Relaxed point defects in AlIn14As12Sb3 (I-4)

Each is one defect in a periodic cell, named by the atoms that it adds and removes. Nearby atoms may have rearranged, and its site needn't be the most stable one. Unless it was free, the lattice is the bulk crystal's, which may come from another functional.

In in place of one As atom (Al2As23In29Sb6, charge -2), relaxed in r2SCAN:
60
Lattice="-9.7434 0 0 0 -9.7434 0 0 0 18.503" pbc="T T T"
Al -0.004 -0.014 0.006
In -7.735 -5.939 0.052
In -2.008 -3.772 0.087
As -8.815 -7.947 1.457
As -0.933 -1.781 1.499
Sb -4.887 -0.014 1.54
As -2.91 -5.793 1.56
As -6.806 -3.958 1.558
In -0.979 -6.907 2.967
In -8.742 -2.83 2.958
In -6.93 -8.76 3.144
In -4.866 -4.888 3.085
In -2.835 -0.98 3.162
As -1.923 -8.73 4.637
As -5.855 -6.82 4.608
Sb -9.715 -4.875 4.62
As -3.875 -2.951 4.604
As -7.838 -0.996 4.635
In -3.871 -7.697 6.112
In -5.875 -2.051 6.074
In -0.01 -9.727 6.169
In -2.022 -3.869 6.249
In -7.684 -5.895 6.271
As -8.799 -7.805 7.718
As -6.648 -3.968 7.742
As -0.955 -1.925 7.681
Sb -4.906 -0.005 7.704
As -3.029 -5.786 7.759
In -8.666 -2.869 9.095
In -1.06 -6.888 9.2
Al -4.829 -4.861 9.2
In -2.884 -1.092 9.311
In -6.901 -8.663 9.371
As -5.751 -6.625 10.645
As -1.974 -8.837 10.741
As -3.946 -3.084 10.708
As -7.821 -0.994 10.722
Sb -9.712 -4.837 10.765
In -3.886 -7.701 12.21
In -5.843 -1.959 12.212
In -0.023 -0.044 12.303
In -7.609 -5.816 12.386
In -2.066 -3.944 12.415
In -8.706 -7.822 13.807
As -1.017 -1.989 13.832
Sb -4.846 -9.714 13.922
As -3.03 -5.868 13.917
As -6.787 -3.771 13.865
In -1.032 -6.959 15.318
In -8.765 -2.815 15.342
In -4.934 -4.839 15.411
In -2.794 -1.002 15.511
In -6.926 -8.734 15.607
As -5.765 -6.797 17.018
Sb -0.04 -4.874 16.97
As -3.925 -2.929 16.969
As -1.817 -8.833 17.089
As -7.935 -0.969 17.097
In -5.945 -2.059 18.426
In -3.778 -7.715 18.458

In in place of one As atom (Al2As23In29Sb6, charge -1, atomic moments summing to 0.6 μB), relaxed in r2SCAN:
60
Lattice="-9.7434 0 0 0 -9.7434 0 0 0 18.503" pbc="T T T"
Al -0.014 -0.015 0.021
In -7.75 -5.917 0.081
In -2.01 -3.775 0.085
As -8.816 -7.945 1.458
As -6.807 -3.927 1.549
As -0.933 -1.793 1.497
Sb -4.895 -0.02 1.548
As -2.901 -5.793 1.567
In -0.974 -6.917 2.983
In -8.746 -2.829 2.968
In -4.866 -4.874 3.076
In -6.932 -8.754 3.155
In -2.833 -0.988 3.163
As -1.925 -8.745 4.643
As -5.853 -6.807 4.6
Sb -9.709 -4.88 4.623
As -3.878 -2.951 4.603
As -7.846 -0.992 4.636
In -3.871 -7.692 6.106
In -5.882 -2.051 6.065
In -0.009 -9.739 6.182
In -2.021 -3.871 6.24
In -7.68 -5.896 6.272
As -8.805 -7.805 7.717
As -6.649 -3.966 7.742
As -0.952 -1.947 7.692
Sb -4.912 -0.006 7.691
As -3.026 -5.781 7.753
In -8.664 -2.895 9.108
In -1.065 -6.887 9.192
Al -4.823 -4.854 9.19
In -2.894 -1.104 9.29
In -6.908 -8.674 9.355
As -5.725 -6.642 10.617
As -2.002 -8.839 10.715
As -3.948 -3.085 10.712
As -7.841 -0.995 10.721
Sb -9.698 -4.873 10.799
In -3.877 -7.692 12.208
In -5.864 -1.968 12.191
In -0.067 -0.037 12.256
In -7.521 -5.809 12.364
In -2.058 -3.937 12.409
In -8.689 -7.824 13.756
As -1.046 -1.959 13.827
Sb -4.908 -9.689 13.904
As -2.956 -5.898 13.921
As -6.758 -3.779 13.872
In -8.776 -2.815 15.308
In -1 -7.017 15.407
In -4.882 -4.852 15.4
In -2.842 -0.999 15.514
In -6.886 -8.681 15.69
Sb -0.028 -4.861 16.962
As -3.931 -2.932 16.969
As -1.851 -8.863 17.115
As -5.757 -6.748 17.053
As -7.969 -0.95 17.064
In -5.954 -2.036 18.404
In -3.786 -7.716 18.495

In in place of one Sb atom (Al2As24In29Sb5, charge -1, atomic moments summing to 0.5 μB), relaxed in r2SCAN:
60
Lattice="-9.7434 0 0 0 -9.7434 0 0 0 18.503" pbc="T T T"
In -7.703 -5.951 0.093
In -2.049 -3.793 0.091
As -8.794 -7.981 1.425
As -0.956 -1.767 1.429
As -2.957 -5.823 1.523
As -6.79 -3.923 1.529
Sb -4.872 -0.002 1.557
In -0.923 -6.834 2.909
In -8.816 -2.891 2.91
In -4.87 -4.871 3.106
In -6.931 -8.752 3.18
In -2.814 -0.986 3.187
As -1.869 -8.696 4.621
As -5.855 -6.806 4.644
As -3.887 -2.937 4.648
As -7.87 -1.041 4.625
In -9.742 -4.873 4.666
In -3.842 -7.687 6.086
In -5.899 -2.052 6.092
In -0.001 -9.74 6.19
In -7.755 -5.835 6.259
In -1.983 -3.896 6.26
Sb -4.871 -9.739 7.709
As -8.772 -7.819 7.739
As -0.968 -1.916 7.743
As -3.091 -5.785 7.806
As -6.648 -3.954 7.81
In -1.076 -6.9 9.137
In -8.666 -2.842 9.14
Al -4.87 -4.872 9.275
In -6.884 -8.683 9.351
In -2.861 -1.058 9.352
As -5.805 -6.67 10.733
As -3.939 -3.072 10.733
As -1.942 -8.781 10.8
Sb 0 -4.871 10.766
As -7.801 -0.959 10.801
In -3.878 -7.689 12.229
In -5.866 -2.055 12.23
In -0.001 -9.742 12.319
In -7.71 -5.869 12.399
In -2.036 -3.875 12.398
As -8.76 -7.821 13.862
As -2.949 -5.854 13.894
As -6.8 -3.889 13.894
As -0.989 -1.92 13.86
Sb -4.873 0 13.874
In -0.999 -6.908 15.349
In -8.752 -2.836 15.346
In -4.875 -4.871 15.421
In -6.924 -8.75 15.518
In -2.826 -0.992 15.516
As -5.818 -6.817 16.948
As -3.932 -2.924 16.948
As -1.808 -8.811 17.025
Sb -0.002 -4.87 16.992
As -7.942 -0.935 17.022
In -3.817 -7.735 18.412
In -5.935 -2.008 18.412
Al -0.002 -0.002 18.465

One interstitial Al atom (Al5As48In56Sb12, charge +3), relaxed in r2SCAN:
121
Lattice="-9.7434 -9.7434 0 9.7434 -9.7434 0 0 0 18.503" pbc="T T T"
Al 0 -9.748 0.001
Al -4.873 -4.872 0.001
Al 0.002 -0.005 0.001
In 1.851 -15.763 0.098
In -2.042 -13.559 0.096
In 2.042 -5.935 0.096
In -1.852 -3.73 0.097
As -0.921 -11.55 1.444
As 0.92 -7.943 1.443
As 0.908 -17.746 1.516
As -2.942 -15.565 1.544
As 3.013 -13.737 1.487
As -3.016 -5.753 1.486
As 2.941 -3.927 1.543
As -0.907 -1.747 1.517
Sb -4.879 -9.79 1.569
Sb 4.878 -9.7 1.57
In -1.023 -16.669 2.988
In 0.934 -12.531 3.034
In -0.934 -6.96 3.03
In 1.025 -2.823 2.99
In 4.872 -4.874 3.091
In -2.805 -10.773 3.175
In 6.915 -10.718 3.189
In -6.913 -8.771 3.191
In 2.807 -8.716 3.176
In -4.872 -4.873 3.28
Sb 0.028 -14.646 4.623
As -3.867 -12.709 4.619
As 1.946 -10.725 4.645
As -1.944 -8.763 4.644
As 3.869 -6.779 4.622
Sb -0.027 -4.845 4.623
As 5.883 -12.652 4.666
As -7.814 -10.749 4.67
As 7.816 -8.74 4.668
As -5.881 -6.837 4.669
In -5.85 -11.808 6.113
In 3.875 -11.777 6.143
In -3.872 -7.715 6.145
In 5.853 -7.685 6.115
In 0 -9.746 6.176
In 0 -0.004 6.186
In 2.039 -15.616 6.331
In -2.026 -13.623 6.278
In 2.026 -5.868 6.28
In -2.038 -3.876 6.329
As 0.932 -17.56 7.729
As -0.946 -11.68 7.707
Sb -4.877 -9.763 7.74
Sb 4.876 -9.728 7.741
As 0.943 -7.811 7.706
As -0.933 -1.932 7.73
As -3.071 -15.533 7.784
As 3.074 -13.685 7.801
As -3.073 -5.805 7.801
As 3.072 -3.957 7.785
In -1.087 -16.642 9.162
In 1.066 -12.588 9.16
In -1.066 -6.904 9.161
In 1.088 -2.852 9.163
In -2.849 -10.835 9.343
In 6.9 -10.815 9.344
In -6.901 -8.68 9.344
In 2.847 -8.659 9.343
Al -4.872 -4.876 9.252
Al 4.872 -4.877 9.254
As -3.954 -12.819 10.722
As 5.803 -12.821 10.704
As -5.805 -6.672 10.704
As 3.952 -6.673 10.722
Sb -0.019 -14.612 10.764
As -7.81 -10.691 10.797
As 1.928 -10.679 10.776
As -1.931 -8.813 10.775
As 7.805 -8.803 10.797
Sb 0.016 -4.878 10.765
In -5.866 -11.773 12.224
In 3.874 -11.785 12.174
In -3.874 -7.708 12.175
In 5.866 -7.719 12.226
In -0.001 -9.747 12.32
In -0.002 -0.003 12.327
In 2.03 -15.616 12.36
In -2.06 -13.637 12.394
In 2.06 -5.853 12.393
In -2.03 -3.875 12.362
As 2.906 -13.607 13.836
As -1.004 -11.674 13.839
As 1.002 -7.817 13.837
As -2.908 -5.884 13.838
As 0.979 -17.545 13.857
As -2.965 -15.621 13.886
Sb 4.843 -9.773 13.882
Sb -4.844 -9.718 13.881
As 2.964 -3.869 13.885
As -0.982 -1.946 13.861
In -4.874 -4.875 15.225
In -1.028 -16.685 15.33
In 0.974 -12.577 15.318
In -0.975 -6.916 15.317
In 1.028 -2.808 15.331
In 4.871 -4.875 15.415
In -2.822 -10.77 15.516
In 6.958 -10.68 15.472
In -6.958 -8.809 15.47
In 2.821 -8.721 15.514
Sb -0.045 -14.612 16.936
Sb 0.044 -4.88 16.936
As 5.749 -12.761 17.018
As -3.925 -12.688 16.961
As 1.744 -10.652 16.987
As -1.745 -8.839 16.989
As 3.923 -6.805 16.962
As -5.752 -6.732 17.018
As -7.937 -10.665 17.06
As 7.94 -8.827 17.063
In -5.931 -11.788 18.409
In 3.726 -11.597 18.408
In -3.728 -7.895 18.408
In 5.932 -7.705 18.41

Sb in place of one In atom (Al4As48In55Sb13, charge +2), loosely relaxed in r2SCAN:
120
Lattice="-9.7434 -9.7434 0 9.7434 -9.7434 0 0 0 18.503" pbc="T T T"
Al -0.016 -9.735 0.023
Al -0.001 -0.003 0.006
In 2.021 -15.693 0.11
In -2.016 -13.529 0.095
In 2.026 -5.951 0.1
In -2.009 -3.802 0.117
As 0.92 -17.693 1.469
As -2.929 -15.551 1.535
As 2.929 -13.671 1.546
As -0.935 -11.532 1.479
Sb -4.879 -9.732 1.534
Sb 4.873 -9.731 1.549
As 0.924 -7.944 1.473
As -2.938 -5.816 1.545
As 2.94 -3.93 1.54
As -0.921 -1.794 1.475
In -0.996 -16.657 2.975
In 0.988 -12.569 2.976
In -0.997 -6.914 2.979
In 1.001 -2.836 2.98
In -4.865 -14.607 3.083
In -4.873 -4.873 3.083
In -2.832 -10.724 3.165
In 6.927 -10.736 3.162
In -6.926 -8.754 3.165
In 2.819 -8.74 3.166
Sb -0.006 -14.611 4.627
As -3.874 -12.684 4.615
As 5.87 -12.695 4.607
As -7.828 -10.743 4.648
As 1.915 -10.734 4.639
As 7.824 -8.745 4.643
As -5.87 -6.792 4.609
As 3.875 -6.783 4.612
Sb 0.003 -4.879 4.637
As -1.929 -8.735 4.654
In -5.865 -11.789 6.091
In 3.873 -11.798 6.069
In -3.888 -7.686 6.104
In 5.872 -7.679 6.079
In -0.005 -9.744 6.164
In 9.738 -9.746 6.172
In 2.035 -15.625 6.263
In -2.042 -13.615 6.28
In 2.048 -5.873 6.288
In -2.044 -3.877 6.272
As 0.945 -17.554 7.712
As -0.941 -11.669 7.726
Sb -4.868 -9.744 7.721
Sb 4.871 -9.744 7.693
As 0.94 -7.822 7.73
As -0.953 -1.943 7.721
As -3.083 -15.536 7.784
As 3.075 -13.696 7.767
As -3.08 -5.776 7.808
As 3.072 -3.94 7.783
In -1.076 -16.634 9.132
In 1.06 -12.667 9.127
Al -4.876 -14.602 9.239
Al 4.828 -14.642 9.243
In -1.08 -6.895 9.16
In 1.081 -2.839 9.155
In -2.859 -10.829 9.344
In 6.903 -10.755 9.314
In -6.896 -8.683 9.33
In 2.897 -8.634 9.317
As -3.955 -12.823 10.72
As 5.81 -12.817 10.738
As -5.784 -6.69 10.718
As 3.92 -6.635 10.719
Sb -0.025 -14.625 10.79
As -7.807 -10.686 10.79
As 1.924 -10.699 10.784
As -1.918 -8.815 10.781
As 7.825 -8.784 10.792
Sb -0.023 -4.856 10.768
In -5.87 -11.786 12.223
In -3.862 -7.725 12.228
In 5.878 -7.656 12.156
Sb 3.873 -11.767 12.254
In -9.719 -9.723 12.333
In 2.04 -15.643 12.352
In -2.082 -13.642 12.414
In -0.037 -9.734 12.396
In 2.025 -5.831 12.416
In -2.005 -3.883 12.481
As 1.008 -17.546 13.875
As -2.97 -15.639 13.91
As 2.931 -13.617 13.904
As -1.035 -11.676 13.868
Sb -4.878 -9.748 13.882
Sb 4.883 -9.699 13.903
As 0.984 -7.8 13.863
As -2.942 -5.885 13.894
As 2.949 -3.865 13.899
As -0.972 -1.897 13.874
In -0.991 -16.664 15.352
In 0.936 -12.512 15.382
In -0.995 -6.917 15.381
In 4.861 -4.862 15.433
In 1.01 -2.819 15.37
In -6.909 -8.75 15.54
In -4.809 -4.876 15.454
In 6.96 -10.785 15.572
In -2.851 -10.734 15.554
In 2.753 -8.73 15.57
Sb 0.014 -14.618 16.969
As -3.933 -12.683 16.977
As 5.813 -12.678 16.994
As -7.943 -10.661 17.047
As -1.803 -8.818 17.047
As 7.94 -8.812 17.038
As -5.827 -6.793 16.96
As 3.937 -6.817 16.959
Sb 0.005 -4.864 16.985
As 1.79 -10.663 17.069
In -5.945 -11.761 18.427
In 3.798 -11.758 18.448
In -3.802 -7.713 18.418
In 5.947 -7.719 18.431

Sb in place of one Al atom (Al3As48In56Sb13, charge +2), relaxed in r2SCAN:
120
Lattice="-9.7434 -9.7434 0 9.7434 -9.7434 0 0 0 18.503" pbc="T T T"
In 2.056 -15.621 0.034
Al 0.001 -9.746 0
In -2.057 -3.87 0.031
Sb 0.002 -0.002 0
In -2.021 -13.523 0.098
In 2.02 -5.966 0.098
As -2.944 -15.538 1.542
As -0.927 -11.531 1.47
Sb -4.848 -9.739 1.538
Sb 4.848 -9.748 1.537
As 0.926 -7.958 1.468
As 2.945 -3.951 1.541
As 0.973 -17.575 1.57
As 2.938 -13.659 1.552
As -2.94 -5.829 1.553
As -0.97 -1.915 1.566
In -1.07 -16.621 3.041
In 0.992 -12.556 2.977
In -0.991 -6.933 2.976
In 1.075 -2.868 3.041
In -4.872 -4.873 3.089
In 4.873 -4.873 3.111
In -2.808 -10.742 3.178
In 6.847 -10.697 3.223
In -6.844 -8.792 3.227
In 2.809 -8.745 3.178
Sb 0.016 -14.597 4.64
As -3.87 -12.693 4.618
As 5.862 -12.706 4.625
As -5.862 -6.781 4.63
As 3.871 -6.794 4.619
Sb -0.016 -4.89 4.637
As -7.816 -10.746 4.679
As 1.92 -10.739 4.651
As -1.919 -8.748 4.65
As 7.816 -8.742 4.676
In -5.844 -11.8 6.123
In 3.871 -11.791 6.108
In -3.868 -7.699 6.11
In 5.846 -7.689 6.122
In 0.001 -9.745 6.181
In -0.001 -0.001 6.202
In 2.045 -15.612 6.301
In -2.041 -13.616 6.291
In 2.044 -5.871 6.292
In -2.044 -3.876 6.298
As 0.944 -17.549 7.723
As -0.941 -11.678 7.717
Sb -4.865 -9.741 7.732
Sb 4.865 -9.746 7.73
As 0.943 -7.81 7.715
As -0.945 -1.939 7.723
As -3.075 -15.536 7.787
As 3.077 -13.689 7.791
As -3.075 -5.798 7.79
As 3.076 -3.951 7.79
In -1.076 -16.632 9.158
In 1.077 -12.59 9.159
In -1.073 -6.9 9.158
Al -4.871 -4.875 9.25
In 1.077 -2.856 9.159
In -2.843 -10.82 9.344
In 6.888 -10.822 9.342
In -6.889 -8.668 9.344
In 2.846 -8.67 9.344
Al 4.873 -4.874 9.251
As -3.945 -12.822 10.71
As 5.793 -12.821 10.712
As -5.793 -6.668 10.714
As 3.943 -6.666 10.712
Sb -0.004 -14.608 10.772
As -7.806 -10.689 10.779
As 1.934 -10.685 10.788
As -1.934 -8.801 10.787
As 7.804 -8.799 10.777
Sb 0.002 -4.878 10.771
In -5.867 -11.79 12.201
In 3.874 -11.79 12.209
In -3.872 -7.702 12.211
In 5.868 -7.701 12.201
In -0.001 -9.745 12.323
In 0 0 12.3
In 2.056 -15.589 12.38
In -2.046 -13.614 12.395
In 2.045 -5.875 12.394
In -2.055 -3.9 12.381
As 1.001 -17.56 13.825
As -1.003 -1.927 13.825
As -2.963 -15.607 13.874
As 2.948 -13.615 13.884
As -0.996 -11.664 13.854
Sb -4.854 -9.761 13.862
Sb 4.853 -9.729 13.861
As 0.994 -7.824 13.852
As -2.95 -5.873 13.885
As 2.959 -3.881 13.874
In -0.953 -16.591 15.278
In 0.998 -12.554 15.327
In -0.999 -6.937 15.326
In 0.95 -2.901 15.277
In -4.873 -4.874 15.392
In 4.869 -4.874 15.413
In 6.875 -10.819 15.46
In -2.813 -10.737 15.526
In 2.812 -8.752 15.524
In -6.876 -8.672 15.46
As -3.917 -12.685 16.95
As -7.832 -10.716 16.934
As 7.83 -8.776 16.934
Sb -0.006 -14.594 16.967
As 5.79 -12.69 16.96
As 1.788 -10.67 17.033
As -1.788 -8.819 17.034
As -5.794 -6.801 16.962
As 3.913 -6.805 16.951
Sb 0.003 -4.898 16.966
In 3.779 -11.764 18.405
In -3.778 -7.725 18.405
In -5.876 -11.799 18.469
In 5.876 -7.689 18.47

One As vacancy (Al4As47In56Sb12, charge +3), relaxed in r2SCAN:
119
Lattice="-9.7434 -9.7434 0 9.7434 -9.7434 0 0 0 18.503" pbc="T T T"
Al 0.001 -9.747 0.011
In 2.036 -15.673 0.071
In -2.022 -13.535 0.093
In 2.028 -5.959 0.096
In -2.008 -3.798 0.08
As 0.928 -17.687 1.422
As -2.946 -15.553 1.533
As 2.936 -13.669 1.54
As -0.933 -11.54 1.478
Sb -4.857 -9.754 1.525
Sb 4.845 -9.725 1.523
As 0.927 -7.951 1.472
As -2.907 -5.825 1.516
As 2.953 -3.937 1.528
As -0.927 -1.795 1.465
In -0.985 -16.664 2.895
In 0.997 -2.865 2.929
In 1.001 -12.561 2.957
In -0.986 -6.914 2.969
In -4.826 -4.851 3.016
In 6.886 -10.75 3.105
In -6.933 -8.747 3.082
In 4.87 -4.876 3.082
In -2.818 -10.729 3.163
In 2.809 -8.752 3.164
As -5.793 -6.828 4.545
Sb -0.068 -14.625 4.621
As -3.88 -12.69 4.613
As 5.872 -12.694 4.603
As -7.78 -10.747 4.602
As 1.909 -10.746 4.648
As -1.912 -8.742 4.641
As 7.765 -8.703 4.6
As 3.855 -6.785 4.608
Sb 0.001 -4.868 4.625
In -0.235 -0.409 5.836
In 2.284 -15.193 5.941
In -5.877 -11.847 6.107
In 3.895 -11.758 6.064
In -3.823 -7.661 6.1
In 5.803 -7.713 6.098
In 0.006 -9.721 6.171
In -2.059 -13.564 6.308
In 2.024 -5.883 6.281
In -2.051 -3.895 6.264
As -3.159 -15.507 7.75
As -0.968 -11.638 7.72
Sb -4.868 -9.743 7.662
Sb 4.834 -9.734 7.737
As 0.939 -7.805 7.728
As 3.102 -13.637 7.837
As -3.053 -5.794 7.8
As 3.059 -3.965 7.789
As -0.964 -1.963 7.772
In 1.045 -12.534 9.148
In -1.058 -6.889 9.185
In 1.094 -2.883 9.167
In 6.825 -10.827 9.346
Al -4.827 -4.874 9.255
Al 4.83 -4.856 9.284
In -2.86 -10.801 9.372
In 2.826 -8.651 9.375
In -1.499 -16.45 9.513
In -6.457 -8.844 9.721
As -3.942 -12.817 10.722
As 5.795 -12.831 10.738
As 3.945 -6.666 10.738
Sb 0.07 -14.59 10.797
As -7.835 -10.727 10.839
As 1.937 -10.687 10.803
As 7.787 -8.867 10.849
As -1.936 -8.787 10.8
As -5.757 -6.599 10.808
Sb -0.002 -4.862 10.807
In 3.873 -11.787 12.236
In -5.841 -11.823 12.277
In -0.001 -9.74 12.34
In -3.815 -7.697 12.307
In 5.83 -7.698 12.292
In -2.045 -13.609 12.426
In -9.729 -9.732 12.417
In 2.049 -5.87 12.425
In -2.043 -3.874 12.431
In 2.052 -15.617 12.504
As 1.001 -17.564 13.917
As -2.935 -15.603 13.902
As 2.958 -13.602 13.918
As -0.987 -11.661 13.861
Sb -4.867 -9.753 13.897
Sb 4.865 -9.763 13.904
As 0.998 -7.825 13.862
As -2.927 -5.845 13.936
As 2.949 -3.893 13.915
As -0.998 -1.925 13.886
In -0.998 -16.652 15.382
In -4.861 -14.616 15.439
In 0.993 -12.553 15.362
In -0.969 -6.927 15.368
In -4.868 -4.866 15.448
In 0.999 -2.831 15.362
In -2.816 -10.748 15.541
In 2.82 -8.742 15.542
In 6.916 -10.744 15.555
In -6.896 -8.76 15.564
Sb 0.001 -14.598 16.982
As -3.922 -12.678 16.968
As 5.815 -12.677 16.984
As -7.944 -10.679 17.044
As 1.794 -10.66 17.046
As -1.786 -8.826 17.04
As 7.945 -8.817 17.046
As -5.802 -6.81 16.973
As 3.928 -6.807 16.965
Sb 0.014 -4.876 16.982
In -5.94 -11.771 18.406
In 3.791 -11.761 18.41
In -3.784 -7.733 18.405
In 5.943 -7.72 18.404
Al -0.003 -0.014 18.489

In in place of one Sb atom (Al4As48In57Sb11, charge -2), relaxed in r2SCAN:
120
Lattice="-9.7434 -9.7434 0 9.7434 -9.7434 0 0 0 18.503" pbc="T T T"
In 2.027 -15.692 0.12
In -2.023 -13.54 0.122
In 2.025 -5.943 0.101
In -2.022 -3.802 0.102
As 0.921 -17.72 1.44
As -0.915 -11.513 1.441
As -2.925 -15.579 1.539
As 2.935 -13.651 1.53
Sb 4.873 -9.745 1.533
As 0.937 -7.951 1.465
As -2.937 -5.823 1.545
As 2.94 -3.923 1.546
As -0.933 -1.795 1.468
Sb -4.868 -9.748 1.555
In -0.917 -16.589 3.024
In 0.927 -12.651 3.02
In -0.992 -6.928 2.977
In 0.998 -2.818 2.979
In -4.837 -14.591 3.083
In 4.843 -14.64 3.08
In -2.806 -10.766 3.163
In 6.91 -10.751 3.182
In -6.927 -8.725 3.159
In 2.838 -8.736 3.182
In -0.003 -14.613 4.626
As -3.878 -12.686 4.647
As 5.848 -12.72 4.612
As -7.847 -10.717 4.647
As 1.931 -10.735 4.613
As -1.895 -8.767 4.645
As 7.811 -8.752 4.616
As -5.863 -6.799 4.642
As 3.896 -6.766 4.614
Sb 0.002 -4.873 4.628
In -5.876 -11.778 6.077
In 3.853 -11.803 6.097
In -3.866 -7.71 6.076
In 5.89 -7.684 6.101
In -0.026 -19.457 6.178
In 1.962 -15.549 6.233
In -1.961 -13.687 6.241
In 0.025 -9.778 6.176
In 2.055 -5.867 6.28
In -2.052 -3.879 6.277
As 0.962 -17.549 7.728
As -0.966 -11.679 7.731
Sb -4.874 -9.742 7.731
Sb 4.873 -9.745 7.708
As 0.949 -7.811 7.712
As -0.949 -1.937 7.713
As -3.101 -15.531 7.815
As 3.095 -13.7 7.809
As -3.078 -5.806 7.788
As 3.08 -3.938 7.791
In -1.076 -16.639 9.139
In 1.076 -12.59 9.139
In -1.07 -6.895 9.154
In 1.074 -2.849 9.156
Al 4.881 -14.604 9.262
In -2.843 -10.809 9.347
In 6.891 -10.812 9.339
In -6.901 -8.675 9.346
In 2.856 -8.679 9.338
Al 4.861 -4.886 9.268
As -3.949 -12.821 10.72
As 5.808 -12.813 10.732
As -5.795 -6.664 10.721
As 3.932 -6.676 10.735
Sb -0.001 -14.614 10.772
As -7.799 -10.701 10.801
As 1.934 -10.692 10.793
As -1.943 -8.784 10.802
As 7.81 -8.796 10.792
Sb 0.001 -4.871 10.783
In -5.864 -11.798 12.232
In 3.875 -11.786 12.227
In -3.879 -7.689 12.232
In 5.87 -7.702 12.227
In -9.737 -9.741 12.327
In -0.004 -9.746 12.328
In 2.044 -15.602 12.401
In -2.043 -13.628 12.401
In 2.041 -5.877 12.415
In -2.04 -3.866 12.413
As 0.999 -17.561 13.863
As -2.945 -15.612 13.898
As 2.947 -13.618 13.898
As -0.997 -11.669 13.864
Sb -4.869 -9.744 13.878
Sb 4.875 -9.744 13.884
As 0.981 -7.827 13.866
As -2.955 -5.851 13.895
As 2.956 -3.892 13.896
As -0.98 -1.916 13.866
In -1.005 -6.913 15.346
In 1.006 -2.831 15.345
In -0.985 -16.66 15.361
In 4.871 -14.611 15.435
In 0.989 -12.572 15.361
In 4.875 -4.878 15.434
In -2.829 -10.745 15.536
In 6.929 -10.737 15.531
In -6.911 -8.745 15.534
In 2.821 -8.749 15.529
Sb 0.001 -14.616 16.989
As -3.924 -12.684 16.971
As 5.83 -12.671 16.961
As -7.937 -10.682 17.025
As 1.796 -10.664 17.039
As -1.804 -8.805 17.025
As 7.952 -8.821 17.042
As -5.817 -6.806 16.971
As 3.919 -6.816 16.964
Sb 0.001 -4.872 16.976
In -5.936 -11.76 18.423
In 3.805 -11.772 18.416
In -3.804 -7.732 18.425
In 5.945 -7.714 18.423
Al -0.012 -9.732 18.493
Al 0.017 -0.015 18.494
